Relaxed surfaces of CdPbI4 (P21/c)

Miller indices refer to the conventional cell with roughly a = 8.4 Å, b = 7.8 Å, c = 15.6 Å, beta = 93.0°. A slab's termination, or an adsorbate's site, needn't be the most stable one. Unless it was free, the lattice is the bulk crystal's, which may come from another functional.

A (010) slab (8 Cd, 32 I and 8 Pb atoms), relaxed in r2SCAN+rVV10:
48
Lattice="8.5683 0 0 -0.6195 15.5666 0 0 0 31.0353" pbc="T T F"
I 5.627 1.017 7.333
I 7.489 12.688 7.308
I 3.09 12.38 8.299
Cd 5.323 14.014 8.409
I 1.625 0.985 8.683
Pb 7.209 1.979 9.83
Pb 0.663 13.528 9.836
I 0.129 10.5 10.922
I 2.606 6.788 11.101
I 6.223 14.795 11.077
Cd 2.625 1.481 11.33
I 4.754 3.243 11.296
I 4.569 10.991 12.063
Cd 2.369 9.337 12.229
I 6.648 6.796 12.457
I 2.252 14.55 12.467
I 0.393 2.778 12.573
Pb 1.059 5.783 13.625
Pb 6.972 9.794 13.686
I 7.559 12.835 14.659
I 5.702 1.007 14.842
I 1.388 8.764 14.853
I 3.489 4.519 15.149
Cd 5.626 6.249 15.08
I 3.179 12.303 15.887
Cd 5.316 14.032 15.955
I 1.698 0.98 16.182
I 5.392 8.791 16.193
I 7.868 5.052 16.376
Pb 7.282 2.011 17.349
Pb 0.75 13.567 17.411
I 0.084 10.561 18.462
I 2.562 6.766 18.569
I 6.338 14.579 18.579
Cd 2.678 1.554 18.806
I 4.879 3.207 18.972
Cd 2.315 9.264 19.706
I 4.444 11.026 19.739
I 2.296 14.571 19.935
I 6.532 7.011 19.958
I 0.439 2.717 20.114
Pb 0.973 5.745 21.2
Pb 6.899 9.763 21.206
I 1.315 8.769 22.352
Cd 5.633 6.23 22.626
I 3.4 4.596 22.736
I 7.799 4.905 23.728
I 5.317 8.8 23.703

A (012) slab (8 Cd, 32 I and 8 Pb atoms), relaxed in r2SCAN+rVV10 with the first 24 atoms held:
48
Lattice="8.5683 0 0 -0.6195 21.6357 0 0 0 28.9053" pbc="T T F"
I 2.886 0.1 12.213
I 6.582 10.974 12.216
Pb 1.005 9.434 12.286
Pb 7.253 4.112 12.37
I 3.431 7.464 12.552
I 7.535 18.909 12.616
Cd 2.671 2.727 13.12
I 3.121 17.72 13.134
Cd 5.587 8.734 13.696
I 0.104 14.648 13.723
I 7.845 6.988 13.759
Cd 2.362 12.902 13.786
I 4.828 3.916 14.349
Cd 5.277 18.908 14.363
I 0.413 2.727 14.867
I 4.518 14.172 14.93
Pb 0.695 17.524 15.113
Pb 6.944 12.201 15.196
I 1.366 10.662 15.266
I 5.063 21.535 15.27
I 1.057 20.545 16.234
I 5.372 9.733 16.29
I 2.576 6.685 16.598
I 6.273 17.509 16.654
I 8.157 2.352 7.215
I 3.748 1.388 7.793
Cd 6.003 2.5 8.962
Pb 1.271 1.179 9.682
I 5.703 5.157 9.874
I 1.68 4.06 10.749
I 2.61 11.862 11.198
I 6.883 1.139 11.329
I 6.53 5.832 17.646
Pb 1.009 4.179 17.727
I 2.256 16.502 17.66
Pb 6.657 20.45 17.867
I 3.407 2.253 18.011
Cd 1.953 19.149 18.579
Cd 2.189 7.799 19.13
I 0.032 9.579 19.118
I 7.816 1.832 19.191
Cd 5.563 3.525 19.164
I 4.196 20.243 19.791
I 4.384 9.049 20.28
I -0.215 19.313 20.314
Pb 6.885 7.152 20.383
I 1.257 5.55 20.651
I 5.288 4.696 21.657

A (13-3) slab (20 Cd, 80 I and 20 Pb atoms), relaxed in r2SCAN+rVV10:
120
Lattice="17.296 0 0 4.1842 26.4513 0 0 0 29.9976" pbc="T T F"
I 18.83 10.802 7.107
I 11.808 8.202 7.266
I 14.598 12.68 8.517
Cd 16.707 11.016 8.924
I 12.532 3.904 9.044
Cd 11.232 6.342 9.234
I 15.443 8.522 9.297
I 15.823 26.02 9.289
I 1.585 3.137 9.462
I 8.437 6.119 9.526
Pb 3.351 10.121 9.524
I 2.397 7.247 9.569
Pb 12.578 10.257 9.691
I 9.408 10.913 9.724
I 16.355 21.793 11.118
I 18.459 11.159 11.331
I 15.314 0.945 11.378
Pb 12.083 1.866 11.436
Cd 15.176 24.28 11.365
Cd 17.011 3.16 11.523
I 5.47 21.032 11.526
Pb 3.48 1.827 11.624
I 15.537 17.473 11.588
I 6.233 25.276 11.632
I 8.902 2.336 11.667
I 5.327 4.372 11.72
I 11.887 7.757 11.702
Pb 8.74 8.324 11.693
I 12.365 24.098 11.672
I 15.475 5.423 11.827
Pb 17.248 7.926 11.917
I 5.478 9.077 11.95
Cd 3.932 6.715 12.04
Cd 9.91 12.53 12.148
I 8.398 14.737 12.128
I 12.666 12.172 12.218
I 19.425 23.708 13.493
Pb 15.9 19.921 13.621
Cd 3.6 21.386 13.573
I 16.273 13.613 13.716
I 19.19 19.151 13.655
Pb 7.383 19.914 13.745
I 15.863 25.856 13.678
I 1.505 2.725 13.765
Cd 14.773 15.984 13.801
Cd 9.58 4.029 13.871
I 12.332 3.994 13.894
I 15.211 9.202 13.875
I 5.032 12.872 13.89
I 12.751 20.344 13.925
I 9.187 22.418 13.871
Pb 21.272 26.138 13.924
Pb 12.691 26.21 13.876
Cd 7.766 24.787 13.998
I 5.302 0.609 14.096
I 8.136 6.365 14.096
I 2.057 6.947 14.06
I 9.178 10.528 14.159
I 12.042 15.751 14.176
I 5.596 16.968 14.193
I 14.952 0.985 15.838
I 5.422 20.997 15.804
I 16.272 22.214 15.821
I 4.777 4.567 15.938
I 15.994 5.148 15.902
I 18.828 10.904 15.901
Cd 3.252 13.177 16
I 8.919 2.311 16.122
I 11.798 7.519 16.104
Cd 14.55 7.485 16.126
Pb 7.042 11.826 16.073
Pb 15.623 11.755 16.121
I 19.127 15.547 16.126
I 15.563 17.62 16.073
I 5.986 25.092 16.107
I 5.329 8.789 16.232
Cd 13.541 21.981 16.196
I 12.451 12.108 16.319
Pb 3.636 18.05 16.253
I 9.124 18.813 16.342
I 12.041 24.351 16.281
Cd 7.418 16.579 16.425
Pb 12.414 18.044 16.376
I 8.889 14.256 16.505
Cd 18.404 25.435 17.85
I 15.648 25.793 17.78
I 19.916 23.228 17.869
I 1.356 2.436 18.048
Cd 2.902 4.799 17.957
Pb 6.882 3.587 18.08
I 8.655 6.091 18.17
Pb 15.39 3.19 18.305
I 12.243 3.756 18.296
I 1.507 7.141 18.277
I 15.228 9.177 18.331
I 15.95 13.866 18.325
Pb 3.354 9.686 18.374
I 4.785 12.688 18.366
I 12.777 20.492 18.41
Cd 7.119 8.353 18.474
I 5.549 16.933 18.472
Pb 12.047 9.647 18.562
I 8.816 10.568 18.619
Cd 13.139 13.685 18.632
I 5.671 0.354 18.666
I 11.959 16.171 18.88
I 14.722 0.6 20.274
Pb 11.552 1.257 20.307
I 4.437 4.267 20.429
Pb 3.483 1.393 20.473
I 15.693 5.395 20.472
I 5.249 8.376 20.535
I 8.687 2.992 20.701
I 12.491 11.944 20.709
Cd 12.897 5.171 20.764
I 11.597 7.609 20.954
Cd 7.423 0.498 21.073
I 13.716 25.285 21.48
I 12.322 3.311 22.732
I 5.3 0.711 22.891

A (110) slab (8 Cd, 32 I and 8 Pb atoms), relaxed in r2SCAN+rVV10:
48
Lattice="11.3957 0 0 -0.4658 15.572 0 0 0 25.267" pbc="T T F"
I 9.565 1.107 7.123
I 0.046 4.783 7.512
I 4.226 6.934 7.822
Pb 8.001 13.902 7.873
I 6.843 10.711 8.152
I 10.726 12.616 8.228
I 2.014 1.192 8.858
I 6.032 3.043 9.126
Cd 1.636 6.254 9.055
Pb 3.73 9.793 9.114
Cd 8.549 1.907 9.615
Cd 0.921 14.25 9.852
I 8.643 6.915 9.951
I 0.935 8.848 9.976
I 3.41 12.903 10.194
Pb 5.779 5.768 10.556
Cd 7.671 9.437 10.553
I 7.5 14.827 10.651
I 10.044 3.285 11.468
I 2.672 5.102 11.49
I 5.056 8.952 11.73
Pb 1.525 2.126 11.782
I 9.318 11.165 11.923
I -0.058 14.685 12.477
I 4.546 1.035 12.79
I 6.565 4.556 13.344
I 10.827 6.768 13.537
Pb 2.963 13.594 13.485
I 1.816 10.618 13.777
I 5.839 12.435 13.799
I 8.384 0.893 14.616
Cd 8.212 6.283 14.714
Pb 10.104 9.952 14.711
I 1.077 2.817 15.073
I 3.553 6.872 15.291
I 7.24 8.805 15.316
Cd 3.567 1.47 15.415
Cd 7.334 13.813 15.652
I 9.851 12.677 16.141
Pb 0.757 5.928 16.153
Cd 2.851 9.466 16.212
I 2.474 14.529 16.409
I 5.157 3.104 17.039
I 9.041 5.009 17.115
Pb 7.882 1.818 17.394
I 0.261 8.786 17.445
I 4.441 10.937 17.755
I 6.318 14.613 18.144

A (111) slab (8 Cd, 32 I and 8 Pb atoms), relaxed in r2SCAN+rVV10:
48
Lattice="11.3957 0 0 4.4875 16.7037 0 0 0 26.197" pbc="T T F"
I 11.576 14.78 7.34
I 13.257 10.534 7.601
I 15.628 16.462 7.949
Pb 8.39 0.976 8.053
I 9.458 3.976 8.319
Pb 10.612 9.356 8.267
Cd 12.418 12.861 9.132
I 8.246 15.813 9.877
Cd 1.448 0.657 10.019
I 1.982 3.379 9.964
I 11.616 7.166 10.043
I 10.118 11.541 10.204
I 5.951 4.976 10.83
I 14.379 13.709 10.85
Cd 8.451 3.714 10.925
I 4.283 9.165 10.881
I 7.935 0.887 10.996
Cd 13.261 8.257 12.041
I 6.785 12.58 12.424
I 0.403 0.181 12.649
I 8.565 8.442 12.577
Pb 1.49 3.173 13.117
I 10.019 4.492 13.068
Pb 5.741 7.112 13.074
Pb 3.699 11.641 13.123
I 10.817 14.261 13.129
Pb 7.951 15.579 13.08
I 4.55 1.867 13.548
I 12.271 10.31 13.62
I 2.656 6.172 13.773
Cd 7.576 10.495 14.156
I 8.414 1.162 15.201
I 6.457 5.043 15.347
I 5.158 9.587 15.316
Cd 12.385 15.038 15.272
I 14.886 13.777 15.367
I 10.719 7.211 15.993
Cd 3.506 1.391 16.178
I 9.221 11.587 16.154
I 7.459 15.373 16.233
I 1.195 2.94 16.32
Cd 8.418 5.891 17.065
Pb 10.224 9.396 17.93
I 11.379 14.776 17.878
Pb 7.959 1.073 18.144
I 5.208 2.291 18.248
I 7.579 8.218 18.596
I 9.261 3.972 18.857
